Relaxed structures: I-42m Cu2CdSnTe4(101) on P63/mmc MoTe2(0001)

2 cells of Cu2CdSnTe4(101) on 8 of MoTe2(0001), with [010] along [1-100]; the film is strained by +2.6% and −1.2% in the plane and −0.4% along its normal. The learned potential PET-MAD placed the film on the substrate, for up to three pairs of terminations. DFT then relaxed up to 6 Å on each side of the interface, with the rest of the substrate held and the rest of the film rigid, and the same atoms of each slab alone.

The interface (8 Cd, 16 Cu, 32 Mo, 8 Sn and 96 Te atoms), relaxed in r2SCAN+rVV10:
160
Lattice="0 6.1415 0 -14.1833 0 0 0 0 64" pbc="T T F"
Te -12.415 1.024 7.644
Te -8.869 1.024 7.644
Te -5.324 1.024 7.644
Te -1.778 1.024 7.644
Te -10.642 4.094 7.644
Te -7.097 4.094 7.644
Te -3.551 4.094 7.644
Te -0.005 4.094 7.644
Mo -10.644 2.048 9.434
Mo -7.099 2.048 9.434
Mo -3.553 2.048 9.434
Mo -0.007 2.048 9.434
Mo -12.417 5.119 9.434
Mo -8.871 5.119 9.434
Mo -5.326 5.119 9.434
Mo -1.78 5.119 9.434
Te -12.416 1.024 11.227
Te -8.87 1.024 11.227
Te -5.325 1.024 11.227
Te -1.779 1.024 11.227
Te -10.643 4.094 11.227
Te -7.098 4.094 11.227
Te -3.552 4.094 11.227
Te -0.006 4.094 11.227
Te -10.637 2.047 14.705
Te -7.092 2.047 14.705
Te -3.546 2.047 14.705
Te 0 2.047 14.705
Te -12.41 5.118 14.705
Te -8.865 5.118 14.705
Te -5.319 5.118 14.705
Te -1.773 5.118 14.705
Mo -12.41 1.024 16.501
Mo -8.865 1.024 16.501
Mo -5.319 1.024 16.501
Mo -1.773 1.024 16.501
Mo -10.637 4.094 16.501
Mo -7.092 4.094 16.501
Mo -3.546 4.094 16.501
Mo 0 4.094 16.501
Te -10.637 2.047 18.296
Te -7.092 2.047 18.296
Te -3.546 2.047 18.296
Te 0 2.047 18.296
Te -12.41 5.118 18.296
Te -8.865 5.118 18.296
Te -5.319 5.118 18.296
Te -1.773 5.118 18.296
Te -12.41 1.024 21.825
Te -8.865 1.024 21.825
Te -5.319 1.024 21.825
Te -1.773 1.024 21.825
Te -10.637 4.094 21.825
Te -7.092 4.094 21.825
Te -3.546 4.094 21.825
Te 0 4.094 21.825
Mo -10.637 2.047 23.62
Mo -7.092 2.047 23.62
Mo -3.546 2.047 23.62
Mo 0 2.047 23.62
Mo -12.41 5.118 23.62
Mo -8.865 5.118 23.62
Mo -5.319 5.118 23.62
Mo -1.773 5.118 23.62
Te -12.41 1.024 25.416
Te -8.865 1.024 25.416
Te -5.319 1.024 25.416
Te -1.773 1.024 25.416
Te -10.637 4.094 25.416
Te -7.092 4.094 25.416
Te -3.546 4.094 25.416
Te 0 4.094 25.416
Te -14.164 2.075 28.877
Te -10.62 2.061 28.907
Te -7.086 2.077 28.907
Te -3.546 2.091 28.88
Te -12.402 5.136 28.88
Te -1.766 5.149 28.892
Te -8.857 5.15 28.896
Te -5.312 5.156 28.897
Mo -12.408 1.03 30.682
Mo -8.849 1.041 30.712
Mo -5.297 1.063 30.69
Mo -1.766 1.08 30.661
Mo -14.166 4.115 30.681
Mo -10.635 4.123 30.679
Mo -7.086 4.135 30.689
Mo -3.544 4.126 30.688
Te -1.763 5.181 32.439
Te -14.173 2.063 32.467
Te -10.641 2.072 32.477
Te -7.067 2.094 32.471
Te -3.525 2.087 32.492
Te -12.405 5.128 32.482
Te -8.869 5.127 32.488
Te -5.305 5.16 32.49
Te -8.063 0.622 35.703
Te -1.049 3.659 35.773
Sn -3.622 4.8 36.023
Sn -10.673 1.534 36.105
Te -6.11 3.103 36.261
Te -13.324 6.062 36.256
Cu -7.774 4.768 37.324
Cu -0.725 1.625 37.364
Te -2.82 0.339 38.147
Te -9.864 3.428 38.059
Cd -5.136 1.895 38.617
Cd -12.215 4.922 38.619
Te -7.367 0.251 39.308
Te -0.277 3.294 39.294
Cu -9.324 1.816 40.021
Cu -2.201 4.85 40.058
Te -11.254 0.266 40.849
Te -4.163 3.337 40.849
Sn -13.556 1.781 41.432
Sn -6.464 4.852 41.432
Te -1.679 0.284 42.027
Te -8.77 3.355 42.027
Cu -3.639 1.772 42.825
Cu -10.731 4.843 42.825
Te -5.579 0.246 43.595
Te -12.67 3.317 43.595
Cd -7.9 1.77 44.195
Cd -0.808 4.84 44.195
Te -10.226 0.261 44.812
Te -3.134 3.331 44.812
Cu -12.169 1.773 45.593
Cu -5.078 4.844 45.593
Te -14.119 0.266 46.38
Te -7.028 3.337 46.38
Sn -2.237 1.781 46.963
Sn -9.329 4.852 46.963
Te -4.543 0.284 47.558
Te -11.635 3.355 47.558
Cu -6.504 1.772 48.356
Cu -13.596 4.843 48.356
Te -8.444 0.246 49.126
Te -1.352 3.317 49.126
Cd -10.765 1.77 49.726
Cd -3.673 4.84 49.726
Te -13.091 0.261 50.343
Te -5.999 3.331 50.343
Cu -0.851 1.773 51.124
Cu -7.942 4.844 51.124
Te -2.784 0.27 51.892
Te -9.875 3.341 51.892
Sn -5.081 1.757 52.481
Sn -12.173 4.827 52.481
Te -7.427 0.299 53.113
Te -0.335 3.37 53.113
Cu -9.272 1.999 54.016
Cu -2.18 5.07 54.016
Te -11.333 0.382 54.536
Te -4.241 3.453 54.536
Cd -14.097 1.188 54.858
Cd -7.006 4.259 54.858
Cu -3.12 1.49 55.503
Cu -10.211 4.561 55.503
Te -8.753 2.841 56.387
Te -1.662 5.912 56.387

The strained slab of I-42m Cu2CdSnTe4(101) alone (8 Cd, 16 Cu, 8 Sn and 32 Te atoms), relaxed in r2SCAN+rVV10:
64
Lattice="0 6.1415 0 -14.1833 0 0 0 0 34.56" pbc="T T F"
Te -8.309 0.394 6.792
Te -1.218 3.465 6.792
Te -13.004 0.223 7.718
Te -5.913 3.293 7.718
Sn -10.509 1.425 7.863
Sn -3.418 4.495 7.863
Cu -0.648 1.773 8.67
Cu -7.739 4.844 8.67
Te -2.704 0.414 9.543
Te -9.796 3.485 9.543
Cd -5.11 1.878 10.059
Cd -12.202 4.949 10.059
Te -7.354 0.279 10.692
Te -0.263 3.35 10.692
Cu -9.284 1.835 11.466
Cu -2.193 4.906 11.466
Te -11.231 0.319 12.27
Te -4.14 3.389 12.27
Sn -13.533 1.834 12.853
Sn -6.441 4.905 12.853
Te -1.656 0.337 13.448
Te -8.747 3.408 13.448
Cu -3.616 1.825 14.246
Cu -10.708 4.896 14.246
Te -5.556 0.299 15.016
Te -12.647 3.369 15.016
Cd -7.877 1.822 15.616
Cd -0.785 4.893 15.616
Te -10.203 0.313 16.233
Te -3.111 3.384 16.233
Cu -12.146 1.826 17.014
Cu -5.055 4.896 17.014
Te -14.096 0.319 17.801
Te -7.005 3.389 17.801
Sn -2.215 1.834 18.384
Sn -9.306 4.905 18.384
Te -4.521 0.337 18.979
Te -11.612 3.408 18.979
Cu -6.481 1.825 19.777
Cu -13.573 4.896 19.777
Te -8.421 0.299 20.547
Te -1.329 3.369 20.547
Cd -10.742 1.822 21.147
Cd -3.65 4.893 21.147
Te -13.068 0.313 21.764
Te -5.976 3.384 21.764
Cu -0.828 1.826 22.545
Cu -7.92 4.896 22.545
Te -2.761 0.323 23.313
Te -9.852 3.394 23.313
Sn -5.058 1.809 23.902
Sn -12.15 4.88 23.902
Te -7.404 0.352 24.534
Te -0.312 3.423 24.534
Cu -9.249 2.052 25.436
Cu -2.157 5.122 25.436
Te -11.31 0.435 25.957
Te -4.218 3.506 25.957
Cd -14.074 1.241 26.279
Cd -6.983 4.312 26.279
Cu -3.097 1.543 26.924
Cu -10.188 4.613 26.924
Te -8.731 2.894 27.808
Te -1.639 5.965 27.808

The interface (8 Cd, 16 Cu, 32 Mo, 8 Sn and 96 Te atoms), relaxed in r2SCAN+rVV10:
160
Lattice="0 6.1415 0 -14.1833 0 0 0 0 64" pbc="T T F"
Te -12.415 1.024 7.737
Te -8.869 1.024 7.737
Te -5.324 1.024 7.737
Te -1.778 1.024 7.737
Te -10.642 4.094 7.737
Te -7.097 4.094 7.737
Te -3.551 4.094 7.737
Te -0.005 4.094 7.737
Mo -10.644 2.048 9.526
Mo -7.099 2.048 9.526
Mo -3.553 2.048 9.526
Mo -0.007 2.048 9.526
Mo -12.417 5.119 9.526
Mo -8.871 5.119 9.526
Mo -5.326 5.119 9.526
Mo -1.78 5.119 9.526
Te -12.416 1.024 11.32
Te -8.87 1.024 11.32
Te -5.325 1.024 11.32
Te -1.779 1.024 11.32
Te -10.643 4.094 11.32
Te -7.098 4.094 11.32
Te -3.552 4.094 11.32
Te -0.006 4.094 11.32
Te -10.637 2.047 14.798
Te -7.092 2.047 14.798
Te -3.546 2.047 14.798
Te 0 2.047 14.798
Te -12.41 5.118 14.798
Te -8.865 5.118 14.798
Te -5.319 5.118 14.798
Te -1.773 5.118 14.798
Mo -12.41 1.024 16.593
Mo -8.865 1.024 16.593
Mo -5.319 1.024 16.593
Mo -1.773 1.024 16.593
Mo -10.637 4.094 16.593
Mo -7.092 4.094 16.593
Mo -3.546 4.094 16.593
Mo 0 4.094 16.593
Te -10.637 2.047 18.389
Te -7.092 2.047 18.389
Te -3.546 2.047 18.389
Te 0 2.047 18.389
Te -12.41 5.118 18.389
Te -8.865 5.118 18.389
Te -5.319 5.118 18.389
Te -1.773 5.118 18.389
Te -12.41 1.024 21.918
Te -8.865 1.024 21.918
Te -5.319 1.024 21.918
Te -1.773 1.024 21.918
Te -10.637 4.094 21.918
Te -7.092 4.094 21.918
Te -3.546 4.094 21.918
Te 0 4.094 21.918
Mo -10.637 2.047 23.713
Mo -7.092 2.047 23.713
Mo -3.546 2.047 23.713
Mo 0 2.047 23.713
Mo -12.41 5.118 23.713
Mo -8.865 5.118 23.713
Mo -5.319 5.118 23.713
Mo -1.773 5.118 23.713
Te -12.41 1.024 25.508
Te -8.865 1.024 25.508
Te -5.319 1.024 25.508
Te -1.773 1.024 25.508
Te -10.637 4.094 25.508
Te -7.092 4.094 25.508
Te -3.546 4.094 25.508
Te 0 4.094 25.508
Te -14.166 2.034 28.977
Te -3.535 2.045 28.993
Te -10.636 2.057 29
Te -7.099 2.057 28.977
Te -12.431 5.128 28.995
Te -8.861 5.139 28.981
Te -5.324 5.113 28.988
Te -1.788 5.098 28.983
Mo -12.41 1.034 30.803
Mo -8.852 1.035 30.788
Mo -5.334 1.03 30.765
Mo -1.738 1.001 30.765
Mo -10.634 4.128 30.766
Mo -7.102 4.093 30.779
Mo -3.557 4.096 30.797
Mo -0.03 4.065 30.774
Te -3.522 2.008 32.525
Te -12.445 5.095 32.543
Te -14.182 2.037 32.598
Te -10.61 2.107 32.562
Te -7.088 2.055 32.595
Te -8.862 5.13 32.582
Te -5.344 5.139 32.564
Te -1.789 5.113 32.592
Cu -2.415 5.116 35.161
Te -11.149 0.185 35.592
Cu -9.695 2.139 35.572
Te -4.167 3.392 35.586
Cd -13.151 1.702 36.616
Cd -6.041 4.901 36.769
Te -1.586 0.656 36.859
Te -8.662 3.849 36.998
Cu -3.467 2.211 37.718
Cu -10.669 5.247 37.832
Te -12.602 3.693 38.516
Te -5.439 0.739 38.585
Sn -7.819 2.155 39.1
Sn -0.727 5.224 39.071
Te -10.114 0.672 39.747
Te -3.007 3.733 39.716
Cu -12.065 2.145 40.499
Cu -4.974 5.215 40.499
Te -14.005 0.619 41.268
Te -6.913 3.689 41.268
Cd -2.143 2.142 41.869
Cd -9.234 5.213 41.869
Te -4.469 0.633 42.485
Te -11.56 3.704 42.485
Cu -6.412 2.146 43.266
Cu -13.504 5.216 43.266
Te -8.362 0.638 44.054
Te -1.27 3.709 44.054
Sn -10.664 2.154 44.636
Sn -3.572 5.224 44.636
Te -12.97 0.656 45.231
Te -5.878 3.727 45.231
Cu -0.747 2.145 46.03
Cu -7.839 5.215 46.03
Te -2.686 0.619 46.799
Te -9.778 3.689 46.799
Cd -5.007 2.142 47.4
Cd -12.099 5.213 47.4
Te -7.334 0.633 48.016
Te -0.242 3.704 48.016
Cu -9.277 2.146 48.797
Cu -2.185 5.216 48.797
Te -11.227 0.638 49.585
Te -4.135 3.709 49.585
Sn -13.529 2.154 50.167
Sn -6.437 5.224 50.167
Te -1.651 0.656 50.762
Te -8.743 3.727 50.762
Cu -3.607 2.148 51.574
Cu -10.699 5.219 51.574
Te -5.538 0.593 52.339
Te -12.63 3.664 52.339
Cd -7.782 2.198 52.972
Cd -0.691 5.269 52.972
Te -10.185 0.735 53.499
Te -3.094 3.806 53.499
Cu -12.247 2.106 54.371
Cu -5.155 5.177 54.371
Sn -2.385 1.73 55.163
Sn -9.476 4.8 55.163
Te -14.082 0.532 55.338
Te -6.991 3.602 55.338
Te -4.571 0.712 56.276
Te -11.663 3.782 56.276

The strained slab of I-42m Cu2CdSnTe4(101) alone (8 Cd, 16 Cu, 8 Sn and 32 Te atoms), relaxed in r2SCAN+rVV10:
64
Lattice="0 6.1415 0 -14.1833 0 0 0 0 34.56" pbc="T T F"
Te -11.272 0.157 6.755
Te -4.181 3.228 6.755
Cu -9.83 1.876 7.653
Cu -2.738 4.947 7.653
Cd -13.011 1.584 8.266
Cd -5.919 4.655 8.266
Te -1.594 0.753 8.602
Te -8.686 3.824 8.602
Cu -3.648 2.383 9.117
Cu -10.74 5.453 9.117
Te -5.487 0.672 10.029
Te -12.579 3.743 10.029
Sn -7.842 2.121 10.666
Sn -0.751 5.192 10.666
Te -10.157 0.641 11.238
Te -3.065 3.712 11.238
Cu -12.077 2.152 12.03
Cu -4.985 5.222 12.03
Te -14.016 0.625 12.799
Te -6.924 3.696 12.799
Cd -2.154 2.149 13.4
Cd -9.245 5.22 13.4
Te -4.48 0.64 14.016
Te -11.571 3.711 14.016
Cu -6.423 2.152 14.797
Cu -13.515 5.223 14.797
Te -8.373 0.645 15.585
Te -1.282 3.716 15.585
Sn -10.675 2.161 16.167
Sn -3.583 5.231 16.167
Te -12.981 0.663 16.762
Te -5.889 3.734 16.762
Cu -0.758 2.152 17.561
Cu -7.85 5.222 17.561
Te -2.697 0.625 18.33
Te -9.789 3.696 18.33
Cd -5.019 2.149 18.931
Cd -12.11 5.22 18.931
Te -7.345 0.64 19.547
Te -0.253 3.711 19.547
Cu -9.288 2.152 20.328
Cu -2.196 5.223 20.328
Te -11.238 0.645 21.116
Te -4.146 3.716 21.116
Sn -13.54 2.161 21.698
Sn -6.448 5.231 21.698
Te -1.662 0.663 22.293
Te -8.754 3.734 22.293
Cu -3.618 2.155 23.104
Cu -10.71 5.226 23.104
Te -5.549 0.6 23.87
Te -12.641 3.671 23.87
Cd -7.793 2.205 24.503
Cd -0.702 5.276 24.503
Te -10.196 0.742 25.03
Te -3.105 3.813 25.03
Cu -12.258 2.113 25.902
Cu -5.167 5.184 25.902
Sn -2.396 1.736 26.694
Sn -9.487 4.807 26.694
Te -14.094 0.539 26.869
Te -7.002 3.609 26.869
Te -4.582 0.718 27.807
Te -11.674 3.789 27.807
